Relaxed structures: I41/a SrMoO4(001) on F-43m GaAs(100)

1 cell of SrMoO4(001) on 2 of GaAs(100), with [010] along [001]; the film is strained by +4.8% and +4.8% in the plane and −4.0% along its normal. The learned potential PET-MAD placed the film on the substrate, for up to three pairs of terminations. DFT then relaxed up to 6 Å on each side of the interface, with the rest of the substrate held and the rest of the film rigid, and the same atoms of each slab alone.

The strained slab of I41/a SrMoO4(001) alone (7 Mo, 28 O and 7 Sr atoms), relaxed in r2SCAN+rVV10:
42
Lattice="3.9949 3.9949 0 -3.9949 3.9949 0 0 0 33.6" pbc="T T F"
O 0.573 2.235 7.363
O -0.569 5.776 7.363
Sr -1.996 2.008 8.348
Mo 2 2.008 8.346
O 2.308 3.563 9.238
O -2.304 4.448 9.237
O -0.336 2.527 10.164
O 0.341 5.484 10.164
Sr 0.002 0.011 11.112
Mo 0.002 4.006 11.11
O 1.44 3.649 12.088
O -1.437 4.363 12.087
O -0.541 1.658 13.01
O 0.544 6.354 13.011
Mo -1.996 2.005 13.981
Sr 1.999 2.006 13.978
O -1.644 3.462 14.948
O 1.649 4.542 14.948
O 0.353 1.465 15.867
O -0.347 6.54 15.866
Mo 0.001 0.008 16.833
Sr 0.001 4.004 16.835
O -2.539 3.654 17.804
O 2.541 4.355 17.803
O 0.544 2.36 18.722
O -0.541 5.653 18.722
Sr -1.996 2.006 19.69
Mo 1.999 2.005 19.692
O 2.351 3.462 20.659
O -2.346 4.542 20.66
O -0.357 2.561 21.581
O 0.362 5.445 21.582
Sr -0.001 0.01 22.564
Mo 0.001 4.003 22.555
O 1.477 3.659 23.5
O -1.475 4.348 23.502
O -0.442 1.699 24.458
O 0.446 6.313 24.455
Mo -1.997 2.006 25.347
Sr 1.997 2.007 25.328
O -1.773 3.438 26.325
O 1.777 4.563 26.319

The interface (16 As, 16 Ga, 7 Mo, 28 O and 7 Sr atoms), relaxed in r2SCAN+rVV10:
74
Lattice="3.9949 3.9949 0 -3.9949 3.9949 0 0 0 57.6" pbc="T T F"
As 0.002 5.972 7.295
Ga -1.498 5.989 9.08
Ga 1.494 5.989 9.087
As -1.999 3.994 10.406
As 1.998 3.991 10.408
Ga 0 0.022 11.84
Ga -0.001 3.974 11.839
As 0 1.998 13.255
As 0 5.992 13.255
Ga -1.998 1.998 14.667
Ga 1.998 1.998 14.667
As -1.998 3.995 16.079
As 1.997 3.995 16.079
Ga 0 0 17.492
Ga 0 3.995 17.492
As 0 1.998 18.904
As 0 5.992 18.904
Ga -1.998 1.998 20.317
Ga 1.998 1.998 20.317
As -1.998 3.995 21.729
As 1.997 3.995 21.729
Ga 0 0 23.142
Ga 0 3.995 23.142
As 0.027 2.009 24.55
As -0.004 5.98 24.557
Ga -1.983 2.032 25.932
Ga -1.983 5.951 26.002
As 2.066 4.033 27.33
As -2.118 3.961 27.456
Ga 0.025 3.595 28.487
Ga -0.142 0.259 29.015
As 0.348 2.181 30.265
O -0.292 7.235 30.671
O 1.176 4.637 31.579
Mo 2.631 3.815 32.059
Sr -1.297 4.013 32.184
O 2.297 2.357 33.047
O -0.523 0.971 33.095
O -2.716 3.051 34.014
O 0.308 4.281 34.181
Sr 0.784 1.809 35.057
Mo 0.791 5.73 35.085
O 2.257 5.36 36.033
O -0.654 6.229 36.008
O 0.261 3.446 36.956
O -2.649 4.148 36.957
Mo -1.194 3.794 37.927
Sr 2.801 3.795 37.924
O -1.544 2.335 38.894
O -0.842 5.25 38.894
O 1.155 3.254 39.812
O -3.54 4.333 39.811
Mo 0.803 1.796 40.779
Sr 0.803 5.792 40.781
O -0.652 2.148 41.749
O -1.737 5.442 41.75
O 1.346 4.148 42.668
O 0.261 7.441 42.668
Sr -1.194 3.795 43.636
Mo 2.8 3.794 43.638
O -0.842 1.256 44.605
O -1.544 6.33 44.606
O -2.831 3.238 45.528
O 0.445 4.349 45.527
Sr 0.801 1.799 46.51
Mo 0.803 5.792 46.501
O 2.279 5.448 47.446
O -0.673 6.137 47.447
O 0.36 3.487 48.404
O -2.746 4.107 48.401
Mo -1.195 3.794 49.293
Sr 2.799 3.796 49.274
O -1.416 2.356 50.265
O -0.971 5.226 50.27
